Relaxed structures from a DFT study of Ti(OiPr)4 adsorbed on hydroxylated anatase TiO2(001), with 4.7 terminal OH per nm²

They can include metastable forms and reference structures, such as a clean host or a free molecule. Learned potentials proposed many of the starting structures, and made any amorphous part.

A slab (C12H52O160Ti73), relaxed in r2SCAN+rVV10 with the first 126 atoms held:
297
Lattice="16.0162 0 0 0 16.0162 0 0 0 36" pbc="T T F"
H 9.958 5.551 5
H 1.95 13.559 5
H 14.754 0.463 5.51
H 6.746 8.471 5.51
H 10.25 1.409 5.616
H 2.242 9.417 5.616
O 10.219 4.954 5.709
H 6.497 6.484 5.725
O 2.211 12.962 5.709
H 14.505 14.492 5.725
H 12.298 1.502 5.768
O 13.131 2.053 5.821
H 9.249 3.735 5.76
O 5.84 5.739 5.788
O 7.384 7.803 5.818
H 4.29 9.51 5.768
O 5.123 10.061 5.821
H 1.241 11.743 5.76
O 13.848 13.747 5.788
O 15.392 15.811 5.818
O 10.915 0.749 5.883
O 8.667 2.93 5.881
O 2.907 8.757 5.883
O 0.658 10.938 5.881
O 6.492 1.167 6.598
O 1.571 1.506 6.622
O 3.839 3.863 6.621
O 14.852 4.218 6.598
O 1.2 6.479 6.627
O 14.5 9.176 6.598
O 9.579 9.515 6.622
O 11.848 11.871 6.621
O 6.844 12.226 6.598
O 9.208 14.487 6.627
O 12.167 6.858 6.658
O 4.159 14.866 6.658
Ti 13.693 2.987 7.22
Ti 5.073 5.052 7.205
Ti 11.011 5.653 7.233
Ti 5.685 10.995 7.22
Ti 13.081 13.06 7.205
Ti 3.003 13.661 7.233
Ti 0.365 0.361 7.269
Ti 7.715 2.343 7.252
Ti 2.356 7.69 7.28
Ti 8.373 8.369 7.269
Ti 15.723 10.351 7.252
Ti 10.364 15.698 7.28
Ti 5.368 0.027 7.417
Ti 2.706 2.705 7.414
Ti 0.011 5.345 7.405
Ti 13.376 8.035 7.417
Ti 10.714 10.713 7.414
Ti 8.019 13.353 7.405
O 12.133 4.129 7.643
O 9.47 6.822 7.65
O 4.125 12.137 7.643
O 1.462 14.83 7.65
O 6.531 3.824 7.693
O 3.888 6.589 7.657
O 14.539 11.832 7.693
O 11.896 14.597 7.657
O 9.057 1.023 7.778
O 4.028 1.355 7.785
O 14.994 1.624 7.752
O 1.326 3.99 7.78
O 14.694 6.686 7.775
O 1.049 9.031 7.778
O 12.036 9.363 7.785
O 6.986 9.632 7.752
O 9.335 11.998 7.78
O 6.686 14.694 7.775
O 0.06 0.046 9.237
O 10.711 0.019 9.233
O 8.052 2.701 9.218
O 13.377 2.707 9.204
O 5.367 5.364 9.187
O 10.733 5.395 9.197
O 2.703 8.027 9.233
O 8.069 8.054 9.237
O 0.044 10.709 9.218
O 5.369 10.715 9.204
O 2.725 13.403 9.197
O 13.375 13.373 9.187
O 5.392 0.047 9.333
O 2.711 2.708 9.337
O 0.035 5.372 9.328
O 13.4 8.055 9.333
O 10.719 10.716 9.337
O 8.043 13.38 9.328
Ti 6.707 4.029 9.633
Ti 12.032 4.013 9.639
Ti 4.057 6.707 9.639
Ti 9.362 6.693 9.65
Ti 4.024 12.021 9.639
Ti 14.715 12.037 9.633
Ti 1.354 14.701 9.65
Ti 12.065 14.715 9.639
Ti 4.034 1.363 9.728
Ti 9.363 1.35 9.663
Ti 14.718 1.375 9.658
Ti 1.37 4.038 9.727
Ti 14.708 6.693 9.728
Ti 1.355 9.358 9.663
Ti 6.71 9.383 9.658
Ti 12.042 9.371 9.728
Ti 9.378 12.046 9.727
Ti 6.7 14.701 9.728
O 2.705 0.021 10.096
O 8.034 0.018 10.125
O 13.389 0.027 10.058
O 0.03 2.708 10.119
O 5.373 2.7 10.103
O 10.705 2.7 10.059
O 2.707 5.369 10.093
O 8.041 5.367 10.06
O 13.372 5.361 10.093
O 0.026 8.026 10.125
O 5.381 8.035 10.058
O 10.713 8.029 10.096
O 2.697 10.708 10.059
O 8.038 10.716 10.119
O 13.381 10.708 10.103
O 0.033 13.375 10.06
O 5.364 13.369 10.093
O 10.715 13.377 10.093
O 12.052 4.021 11.597
O 9.383 6.67 11.632
O 4.058 12.006 11.619
O 1.354 14.705 11.631
O 4.054 1.338 11.69
O 9.377 1.375 11.695
O 14.706 1.354 11.654
O 6.702 4.05 11.687
O 1.336 4.058 11.68
O 4.065 6.696 11.66
O 14.702 6.693 11.7
O 1.372 9.384 11.69
O 6.686 9.363 11.655
O 12.027 9.382 11.694
O 9.407 12.004 11.693
O 14.745 12.034 11.675
O 6.679 14.717 11.696
O 12.048 14.735 11.659
Ti 2.704 -0.001 12.023
Ti 0.021 2.695 12.035
Ti 13.36 5.364 12.029
Ti 10.67 8.046 12.038
Ti 5.384 13.344 12.031
Ti 13.379 0.015 12.098
Ti 8.031 0.074 12.122
Ti 5.342 2.735 12.139
Ti 10.737 2.695 12.068
Ti 8.047 5.338 12.089
Ti 2.731 5.366 12.089
Ti 5.372 8.021 12.102
Ti 0.053 8.057 12.115
Ti 8.079 10.639 12.062
Ti 2.721 10.702 12.085
Ti 13.396 10.721 12.116
Ti 0.029 13.358 12.091
Ti 10.712 13.405 12.086
O 1.381 1.369 12.397
O 14.68 4.007 12.431
O 12.026 6.691 12.436
O 6.735 12.022 12.427
O 4.027 14.67 12.413
O 12.061 1.352 12.535
O 3.99 4.015 12.48
O 9.413 4.051 12.494
O 1.346 6.711 12.527
O 9.337 9.303 12.469
O 4.067 9.366 12.536
O 1.413 12.085 12.502
O 12.091 12.099 12.494
O 9.312 14.698 12.499
O 14.746 14.729 12.545
O 6.691 1.365 12.588
O 6.782 6.753 12.553
O 14.708 9.359 12.56
O 0.023 2.678 13.983
O 11.041 3.019 13.954
O 2.515 5.223 14.016
O 13.318 5.307 13.99
O 10.672 8.004 13.999
O 7.982 10.599 14.02
O 2.884 10.895 14.009
O 5.35 13.325 13.98
O 10.561 13.293 13.994
O 2.685 16.004 13.964
O 13.483 0.117 14.102
O 5.218 2.611 14.096
O 8.116 5.35 14.096
O 15.96 7.937 14.121
O 5.327 7.975 14.129
O 13.235 10.593 14.059
O 0.163 13.471 14.089
O 7.949 15.94 14.128
Ti 1.408 1.383 14.296
Ti 14.687 3.998 14.34
Ti 12.036 6.685 14.34
Ti 6.703 11.973 14.315
Ti 4.051 14.693 14.325
Ti 11.764 11.822 14.448
Ti 12.343 1.673 14.505
Ti 9.717 4.33 14.462
Ti 1.015 6.404 14.488
Ti 6.736 6.74 14.513
Ti 14.399 9.091 14.542
Ti 9.355 9.28 14.508
Ti 4.277 9.623 14.522
Ti 1.688 12.36 14.472
Ti 9.034 14.404 14.468
Ti 15.023 15.031 14.51
Ti 6.379 1.099 14.559
Ti 3.754 3.902 14.623
H 6.13 4.456 14.562
O 5.498 5.187 14.645
O 10.483 10.674 14.84
O 2.593 2.541 14.976
O 7.939 8.079 15.028
O 0.213 0.172 15.072
O 15.85 5.198 15.075
O 10.818 5.568 15.148
O 13.204 7.851 15.092
O 5.498 10.807 15.075
O 7.878 13.167 15.061
O 2.865 13.536 15.119
O 5.191 15.865 15.106
O 13.576 2.815 15.165
O 9.231 3.218 15.85
O 11.317 1.137 15.862
O 1.079 11.405 15.937
H 10.778 0.291 15.951
O 7.051 1.848 16.013
H 7.869 2.414 16.045
H 9.903 2.526 16.03
O 1.933 6.928 16.002
H 2.819 8.254 16.05
O 3.398 9.066 15.977
O 15.034 9.82 16.018
O 12.302 12.596 15.974
O 14.339 14.231 16.037
O 9.997 14.964 15.959
H 15.752 10.503 16.067
H 13.071 13.215 16.07
H 1.726 10.742 16.231
H 10.671 14.313 16.219
H 11.632 9.491 16.342
O 3.595 4.517 16.367
H 2.414 6.153 16.358
O 9.718 8.835 16.49
H 4.28 5.154 16.591
O 7.017 6.47 16.578
H 14.976 13.901 16.68
H 5.972 4.752 16.793
Ti 8.033 8.069 17.12
C 10.965 9.197 17.15
H 11.435 7.086 17.29
H 5.754 11.017 17.307
C 6.425 5.485 17.459
O 6.899 9.367 17.45
H 10.354 11.233 17.493
H 8.294 4.424 17.667
H 4.673 6.751 17.707
C 11.592 8.008 17.853
H 12.668 8.178 17.927
C 6.197 10.42 18.109
C 10.736 10.383 18.059
H 7.947 11.677 18.234
C 7.452 4.739 18.283
C 5.372 6.168 18.316
H 4.409 9.248 18.331
H 11.68 10.682 18.518
H 6.981 3.84 18.688
O 8.607 7.569 18.735
H 10.025 10.132 18.849
H 4.81 5.433 18.894
H 11.196 7.87 18.854
C 7.176 11.274 18.891
H 5.851 6.865 19.006
C 5.077 9.843 18.952
H 7.815 5.344 19.105
H 4.5 10.657 19.395
H 6.65 12.11 19.355
H 10.487 6.039 19.687
H 7.659 10.69 19.678
H 5.47 9.222 19.759
C 9.018 7.587 20.096
H 9.692 8.447 20.198
C 9.785 6.324 20.469
H 9.112 5.486 20.648
H 7.301 8.725 20.762
H 7.124 6.967 20.927
C 7.824 7.802 21.008
H 10.345 6.504 21.388
H 8.16 7.862 22.045

A slab (C12H52O160Ti73), relaxed in r2SCAN+rVV10 with the first 126 atoms held:
297
Lattice="16.0162 0 0 0 16.0162 0 0 0 36" pbc="T T F"
H 9.958 5.551 5
H 1.95 13.559 5
H 14.754 0.463 5.51
H 6.746 8.471 5.51
H 10.25 1.409 5.616
H 2.242 9.417 5.616
O 10.219 4.954 5.709
H 6.497 6.484 5.725
O 2.211 12.962 5.709
H 14.505 14.492 5.725
H 12.298 1.502 5.768
O 13.131 2.053 5.821
H 9.249 3.735 5.76
O 5.84 5.739 5.788
O 7.384 7.803 5.818
H 4.29 9.51 5.768
O 5.123 10.061 5.821
H 1.241 11.743 5.76
O 13.848 13.747 5.788
O 15.392 15.811 5.818
O 10.915 0.749 5.883
O 8.667 2.93 5.881
O 2.907 8.757 5.883
O 0.658 10.938 5.881
O 6.492 1.167 6.598
O 1.571 1.506 6.622
O 3.839 3.863 6.621
O 14.852 4.218 6.598
O 1.2 6.479 6.627
O 14.5 9.176 6.598
O 9.579 9.515 6.622
O 11.848 11.871 6.621
O 6.844 12.226 6.598
O 9.208 14.487 6.627
O 12.167 6.858 6.658
O 4.159 14.866 6.658
Ti 13.693 2.987 7.22
Ti 5.073 5.052 7.205
Ti 11.011 5.653 7.233
Ti 5.685 10.995 7.22
Ti 13.081 13.06 7.205
Ti 3.003 13.661 7.233
Ti 0.365 0.361 7.269
Ti 7.715 2.343 7.252
Ti 2.356 7.69 7.28
Ti 8.373 8.369 7.269
Ti 15.723 10.351 7.252
Ti 10.364 15.698 7.28
Ti 5.368 0.027 7.417
Ti 2.706 2.705 7.414
Ti 0.011 5.345 7.405
Ti 13.376 8.035 7.417
Ti 10.714 10.713 7.414
Ti 8.019 13.353 7.405
O 12.133 4.129 7.643
O 9.47 6.822 7.65
O 4.125 12.137 7.643
O 1.462 14.83 7.65
O 6.531 3.824 7.693
O 3.888 6.589 7.657
O 14.539 11.832 7.693
O 11.896 14.597 7.657
O 9.057 1.023 7.778
O 4.028 1.355 7.785
O 14.994 1.624 7.752
O 1.326 3.99 7.78
O 14.694 6.686 7.775
O 1.049 9.031 7.778
O 12.036 9.363 7.785
O 6.986 9.632 7.752
O 9.335 11.998 7.78
O 6.686 14.694 7.775
O 0.06 0.046 9.237
O 10.711 0.019 9.233
O 8.052 2.701 9.218
O 13.377 2.707 9.204
O 5.367 5.364 9.187
O 10.733 5.395 9.197
O 2.703 8.027 9.233
O 8.069 8.054 9.237
O 0.044 10.709 9.218
O 5.369 10.715 9.204
O 2.725 13.403 9.197
O 13.375 13.373 9.187
O 5.392 0.047 9.333
O 2.711 2.708 9.337
O 0.035 5.372 9.328
O 13.4 8.055 9.333
O 10.719 10.716 9.337
O 8.043 13.38 9.328
Ti 6.707 4.029 9.633
Ti 12.032 4.013 9.639
Ti 4.057 6.707 9.639
Ti 9.362 6.693 9.65
Ti 4.024 12.021 9.639
Ti 14.715 12.037 9.633
Ti 1.354 14.701 9.65
Ti 12.065 14.715 9.639
Ti 4.034 1.363 9.728
Ti 9.363 1.35 9.663
Ti 14.718 1.375 9.658
Ti 1.37 4.038 9.727
Ti 14.708 6.693 9.728
Ti 1.355 9.358 9.663
Ti 6.71 9.383 9.658
Ti 12.042 9.371 9.728
Ti 9.378 12.046 9.727
Ti 6.7 14.701 9.728
O 2.705 0.021 10.096
O 8.034 0.018 10.125
O 13.389 0.027 10.058
O 0.03 2.708 10.119
O 5.373 2.7 10.103
O 10.705 2.7 10.059
O 2.707 5.369 10.093
O 8.041 5.367 10.06
O 13.372 5.361 10.093
O 0.026 8.026 10.125
O 5.381 8.035 10.058
O 10.713 8.029 10.096
O 2.697 10.708 10.059
O 8.038 10.716 10.119
O 13.381 10.708 10.103
O 0.033 13.375 10.06
O 5.364 13.369 10.093
O 10.715 13.377 10.093
O 12.074 3.999 11.617
O 9.373 6.693 11.636
O 4.034 12.02 11.639
O 1.378 14.687 11.621
O 4.028 1.363 11.691
O 9.362 1.385 11.687
O 14.669 1.391 11.668
O 1.375 4.033 11.69
O 6.716 4.04 11.679
O 4.051 6.707 11.674
O 14.687 6.715 11.692
O 1.366 9.375 11.684
O 6.71 9.355 11.656
O 12.048 9.364 11.685
O 9.388 12.023 11.666
O 14.736 12.039 11.684
O 6.704 14.704 11.687
O 12.076 14.683 11.654
Ti 2.677 0.027 12.023
Ti 13.399 5.321 12.043
Ti 10.716 8.006 12.029
Ti 8.039 10.677 12.032
Ti 5.353 13.361 12.019
Ti 8.049 0.046 12.12
Ti 5.388 2.711 12.118
Ti 10.715 2.697 12.072
Ti 15.995 2.735 12.06
Ti 2.718 5.367 12.117
Ti 8.024 5.36 12.091
Ti 0.036 8.049 12.109
Ti 5.342 8.05 12.111
Ti 2.73 10.655 12.109
Ti 13.384 10.735 12.114
Ti 0.058 13.347 12.084
Ti 10.71 13.38 12.091
Ti 13.373 16.012 12.08
O 1.331 1.355 12.41
O 12.045 6.67 12.443
O 9.395 9.364 12.426
O 6.728 12.048 12.392
O 4.041 14.725 12.399
O 12.016 1.304 12.494
O 4.033 4.021 12.514
O 9.405 4.073 12.496
O 14.738 4.074 12.485
O 1.317 6.681 12.527
O 6.754 6.732 12.55
O 4.069 9.389 12.505
O 1.436 12.072 12.523
O 12.059 12.066 12.541
O 9.381 14.719 12.53
O 14.786 14.754 12.503
O 6.707 1.345 12.561
O 14.697 9.371 12.561
O 0.049 2.731 14.015
O 10.951 2.942 13.968
O 13.387 5.346 14.023
O 10.714 8.023 13.983
O 8.027 10.675 13.985
O 10.391 13.076 13.986
O 5.364 13.382 13.954
O 0.184 13.489 14.043
O 2.625 15.967 13.971
O 5.245 2.574 14.05
O 2.644 5.291 14.057
O 8.156 5.442 14.103
O 15.98 7.973 14.103
O 5.445 8.077 14.107
O 13.172 10.554 14.062
O 2.716 10.724 14.123
O 7.928 15.897 14.112
O 13.374 15.977 14.091
Ti 1.328 1.36 14.297
Ti 12.065 6.71 14.348
Ti 9.377 9.358 14.338
Ti 6.674 12.008 14.287
Ti 4.037 14.719 14.305
Ti 12.279 1.578 14.445
Ti 6.399 1.071 14.546
Ti 3.741 3.73 14.511
Ti 14.723 4.076 14.514
Ti 9.71 4.351 14.458
Ti 1.249 6.658 14.514
Ti 6.994 6.995 14.506
Ti 14.395 9.114 14.521
Ti 11.682 11.727 14.511
Ti 1.683 12.337 14.483
Ti 9.021 14.357 14.489
Ti 14.979 14.983 14.47
H 3.541 7.148 14.704
O 2.831 7.806 14.748
Ti 4.195 9.551 14.663
O 13.593 2.663 14.869
O 5.44 10.838 14.871
O 2.566 2.468 15.021
O 0.137 5.229 15.016
O 0.114 0.183 15.062
O 10.869 5.55 15.118
O 13.238 7.857 15.137
O 8.2 8.149 15.097
O 7.817 13.191 15.114
O 2.9 13.466 15.074
O 5.161 15.882 15.102
O 10.514 10.491 15.155
O 11.368 1.143 15.94
O 9.182 3.332 15.907
O 15.097 9.938 15.906
O 12.26 12.658 15.907
O 10.072 14.906 15.902
H 10.824 0.314 16.022
O 7.078 1.806 15.994
H 7.823 2.461 16.043
O 4.398 4.414 16.011
O 6.272 6.219 16.04
H 15.773 10.664 16.01
H 13.093 13.211 15.985
O 14.426 14.019 15.967
H 9.834 2.634 16.115
H 5.123 5.087 16.086
O 0.853 11.781 16.083
H 10.748 14.249 16.148
H 15.088 13.385 16.282
H 12.468 3.943 16.423
O 14.423 4.487 16.525
O 4.13 9.377 16.475
O 0.945 6.861 16.586
H 6.912 5.956 16.712
H 1.872 8.65 16.75
H 3.777 8.555 16.825
H 1.465 11.582 16.803
Ti 0.134 5.161 17.132
O 1.321 3.87 17.245
C 13.193 4.139 17.215
H 2.844 2.552 17.25
H 0.653 1.332 17.36
H 13.66 2.045 17.357
H 12.661 6.222 17.389
C 1.51 7.881 17.436
H 3.393 6.807 17.519
H 15.69 8.963 17.708
C 2.064 2.871 17.944
C 13.408 2.873 18.017
C 12.69 5.325 18.012
C 2.671 7.266 18.202
C 1.15 1.703 18.259
C 0.457 8.521 18.319
H 11.673 5.12 18.353
H 12.499 2.609 18.561
H 1.727 0.884 18.693
H 14.22 3.009 18.731
H 3.179 8.011 18.819
H 3.344 4.308 18.905
H 13.313 5.534 18.878
O 15.799 5.479 18.861
H 2.309 6.473 18.856
H 0.923 9.313 18.911
H 0.38 2 18.974
H 0.008 7.807 19
C 2.716 3.459 19.176
H 3.346 2.705 19.651
H 1.96 3.779 19.895
C 15.502 5.704 20.236
H 14.726 6.481 20.265
H 14.017 4.127 20.444
H 1.093 7.135 20.602
H 15.682 3.625 20.782
C 14.961 4.439 20.883
H 1.497 5.461 21.004
C 0.701 6.205 21.006
H 14.797 4.619 21.947
H 0.407 6.384 22.041

A slab (C12H52O160Ti73), relaxed in r2SCAN+rVV10 with the first 126 atoms held:
297
Lattice="16.0162 0 0 0 16.0162 0 0 0 36" pbc="T T F"
H 9.958 5.551 5
H 1.95 13.559 5
H 14.754 0.463 5.51
H 6.746 8.471 5.51
H 10.25 1.409 5.616
H 2.242 9.417 5.616
O 10.219 4.954 5.709
H 6.497 6.484 5.725
O 2.211 12.962 5.709
H 14.505 14.492 5.725
H 12.298 1.502 5.768
O 13.131 2.053 5.821
H 9.249 3.735 5.76
O 5.84 5.739 5.788
O 7.384 7.803 5.818
H 4.29 9.51 5.768
O 5.123 10.061 5.821
H 1.241 11.743 5.76
O 13.848 13.747 5.788
O 15.392 15.811 5.818
O 10.915 0.749 5.883
O 8.667 2.93 5.881
O 2.907 8.757 5.883
O 0.658 10.938 5.881
O 6.492 1.167 6.598
O 1.571 1.506 6.622
O 3.839 3.863 6.621
O 14.852 4.218 6.598
O 1.2 6.479 6.627
O 14.5 9.176 6.598
O 9.579 9.515 6.622
O 11.848 11.871 6.621
O 6.844 12.226 6.598
O 9.208 14.487 6.627
O 12.167 6.858 6.658
O 4.159 14.866 6.658
Ti 13.693 2.987 7.22
Ti 5.073 5.052 7.205
Ti 11.011 5.653 7.233
Ti 5.685 10.995 7.22
Ti 13.081 13.06 7.205
Ti 3.003 13.661 7.233
Ti 0.365 0.361 7.269
Ti 7.715 2.343 7.252
Ti 2.356 7.69 7.28
Ti 8.373 8.369 7.269
Ti 15.723 10.351 7.252
Ti 10.364 15.698 7.28
Ti 5.368 0.027 7.417
Ti 2.706 2.705 7.414
Ti 0.011 5.345 7.405
Ti 13.376 8.035 7.417
Ti 10.714 10.713 7.414
Ti 8.019 13.353 7.405
O 12.133 4.129 7.643
O 9.47 6.822 7.65
O 4.125 12.137 7.643
O 1.462 14.83 7.65
O 6.531 3.824 7.693
O 3.888 6.589 7.657
O 14.539 11.832 7.693
O 11.896 14.597 7.657
O 9.057 1.023 7.778
O 4.028 1.355 7.785
O 14.994 1.624 7.752
O 1.326 3.99 7.78
O 14.694 6.686 7.775
O 1.049 9.031 7.778
O 12.036 9.363 7.785
O 6.986 9.632 7.752
O 9.335 11.998 7.78
O 6.686 14.694 7.775
O 0.06 0.046 9.237
O 10.711 0.019 9.233
O 8.052 2.701 9.218
O 13.377 2.707 9.204
O 5.367 5.364 9.187
O 10.733 5.395 9.197
O 2.703 8.027 9.233
O 8.069 8.054 9.237
O 0.044 10.709 9.218
O 5.369 10.715 9.204
O 2.725 13.403 9.197
O 13.375 13.373 9.187
O 5.392 0.047 9.333
O 2.711 2.708 9.337
O 0.035 5.372 9.328
O 13.4 8.055 9.333
O 10.719 10.716 9.337
O 8.043 13.38 9.328
Ti 6.707 4.029 9.633
Ti 12.032 4.013 9.639
Ti 4.057 6.707 9.639
Ti 9.362 6.693 9.65
Ti 4.024 12.021 9.639
Ti 14.715 12.037 9.633
Ti 1.354 14.701 9.65
Ti 12.065 14.715 9.639
Ti 4.034 1.363 9.728
Ti 9.363 1.35 9.663
Ti 14.718 1.375 9.658
Ti 1.37 4.038 9.727
Ti 14.708 6.693 9.728
Ti 1.355 9.358 9.663
Ti 6.71 9.383 9.658
Ti 12.042 9.371 9.728
Ti 9.378 12.046 9.727
Ti 6.7 14.701 9.728
O 2.705 0.021 10.096
O 8.034 0.018 10.125
O 13.389 0.027 10.058
O 0.03 2.708 10.119
O 5.373 2.7 10.103
O 10.705 2.7 10.059
O 2.707 5.369 10.093
O 8.041 5.367 10.06
O 13.372 5.361 10.093
O 0.026 8.026 10.125
O 5.381 8.035 10.058
O 10.713 8.029 10.096
O 2.697 10.708 10.059
O 8.038 10.716 10.119
O 13.381 10.708 10.103
O 0.033 13.375 10.06
O 5.364 13.369 10.093
O 10.715 13.377 10.093
O 12.05 4.019 11.606
O 9.368 6.694 11.635
O 4.033 12.026 11.623
O 1.36 14.707 11.626
O 4.037 1.362 11.689
O 9.373 1.375 11.694
O 14.698 1.362 11.656
O 1.367 4.029 11.672
O 6.718 4.031 11.679
O 4.055 6.703 11.672
O 14.706 6.693 11.696
O 1.374 9.374 11.691
O 6.702 9.363 11.653
O 12.052 9.367 11.688
O 9.371 12.04 11.672
O 14.723 12.044 11.684
O 6.696 14.704 11.698
O 12.05 14.714 11.67
Ti 2.691 0.014 12.027
Ti 0.015 2.688 12.037
Ti 13.368 5.354 12.029
Ti 10.705 8.023 12.027
Ti 8.028 10.694 12.039
Ti 5.357 13.361 12.031
Ti 13.367 0.016 12.103
Ti 8.053 0.054 12.127
Ti 5.387 2.711 12.128
Ti 10.726 2.7 12.081
Ti 2.711 5.375 12.095
Ti 8.034 5.35 12.091
Ti 5.362 8.03 12.103
Ti 0.049 8.055 12.122
Ti 2.704 10.704 12.097
Ti 13.404 10.721 12.129
Ti 0.025 13.373 12.096
Ti 10.719 13.378 12.098
O 1.363 1.359 12.422
O 14.7 4.021 12.433
O 12.035 6.688 12.423
O 9.385 9.379 12.426
O 6.694 12.027 12.433
O 4.025 14.698 12.426
O 12.043 1.359 12.538
O 4.057 4.052 12.541
O 9.396 4.057 12.509
O 1.367 6.705 12.525
O 6.746 6.719 12.537
O 4.056 9.372 12.543
O 1.379 12.053 12.507
O 12.061 12.055 12.546
O 9.368 14.713 12.535
O 14.72 14.729 12.528
O 6.706 1.355 12.582
O 14.722 9.366 12.576
O 2.682 0.009 13.978
O 0.023 2.689 13.986
O 10.996 3 13.981
O 2.422 5.105 13.996
O 13.329 5.319 13.981
O 10.702 8.025 13.973
O 8.027 10.685 13.995
O 2.878 10.896 14.035
O 10.418 13.096 13.997
O 5.326 13.334 13.981
O 0.229 13.577 14.032
O 13.48 0.133 14.09
O 5.191 2.541 14.074
O 8.169 5.461 14.09
O 15.937 7.875 14.102
O 5.505 8.132 14.078
O 13.215 10.557 14.082
O 7.933 15.901 14.121
Ti 1.363 1.363 14.335
Ti 12.045 6.698 14.346
Ti 9.385 9.372 14.34
Ti 4.029 14.705 14.349
Ti 14.687 4.008 14.354
Ti 6.68 12.016 14.351
Ti 12.337 1.677 14.517
Ti 3.705 3.724 14.51
Ti 9.713 4.359 14.471
Ti 1.026 6.358 14.489
Ti 7.011 7.007 14.5
Ti 4.329 9.662 14.534
Ti 11.72 11.728 14.514
Ti 1.695 12.361 14.48
Ti 9.036 14.368 14.486
Ti 15.019 15.031 14.508
Ti 6.387 1.059 14.565
Ti 14.406 9.061 14.557
O 0.182 0.199 15.118
O 2.515 2.512 15.127
O 15.836 5.191 15.125
O 10.845 5.57 15.143
O 13.204 7.839 15.135
O 8.214 8.16 15.099
O 10.536 10.503 15.148
O 7.826 13.203 15.126
O 2.852 13.551 15.145
O 5.185 15.848 15.146
O 13.568 2.828 15.164
O 5.546 10.846 15.156
O 11.37 1.122 15.901
O 9.145 3.331 15.895
O 4.277 4.623 15.931
O 2.036 6.904 15.932
O 0.89 11.612 15.921
O 12.319 12.661 15.902
O 10.082 14.919 15.906
H 10.832 0.28 15.968
O 7.057 1.809 16.007
H 7.807 2.461 16.043
H 5.061 5.236 16.012
O 6.296 6.211 16.018
H 2.889 8.239 16.022
O 3.548 8.985 15.952
O 15.137 9.763 15.991
H 15.879 10.433 15.999
H 13.125 13.256 15.975
O 14.366 14.203 15.993
H 9.812 2.672 16.163
H 2.693 6.236 16.199
H 10.758 14.263 16.154
H 2.876 0.716 16.687
H 6.914 5.894 16.686
H 0.573 12.219 16.651
H 15.009 13.923 16.702
H 3.604 11.603 16.967
H 4.721 13.79 17.264
H 5.908 12.483 17.428
H 0.618 1.398 17.535
H 14.437 11.818 17.594
C 2.593 0.549 17.733
O 15.964 13.156 17.84
O 2.07 15.248 17.801
C 5.022 12.937 17.875
H 1.876 2.562 17.996
C 3.901 11.921 17.972
C 1.518 1.541 18.136
H 5.101 10.172 18.293
H 4.601 15.963 18.258
C 14.979 12.264 18.437
H 4.269 1.665 18.488
C 3.846 0.663 18.581
H 0.369 10.626 18.589
O 2.758 12.529 18.566
Ti 1.536 13.809 18.685
H 13.548 13.862 18.686
C 4.281 10.699 18.783
H 3.436 10.014 18.856
H 5.289 13.302 18.87
H 1.256 1.398 19.188
C 15.668 11.16 19.214
C 14.02 13.079 19.281
H 3.606 0.48 19.632
H 14.928 10.442 19.569
H 13.235 12.434 19.68
H 4.595 10.991 19.788
H 0.177 11.567 20.084
H 14.552 13.543 20.114
O 1.185 14.181 20.396
H 2.8 12.408 21.523
H 3.636 13.968 21.492
C 1.507 14.12 21.774
H 2.302 0.103 21.863
C 2.831 13.403 21.969
H 0.557 0.004 22.152
H 0.708 13.543 22.258
C 1.513 15.53 22.337
H 3.059 13.305 23.032
H 1.695 15.512 23.412
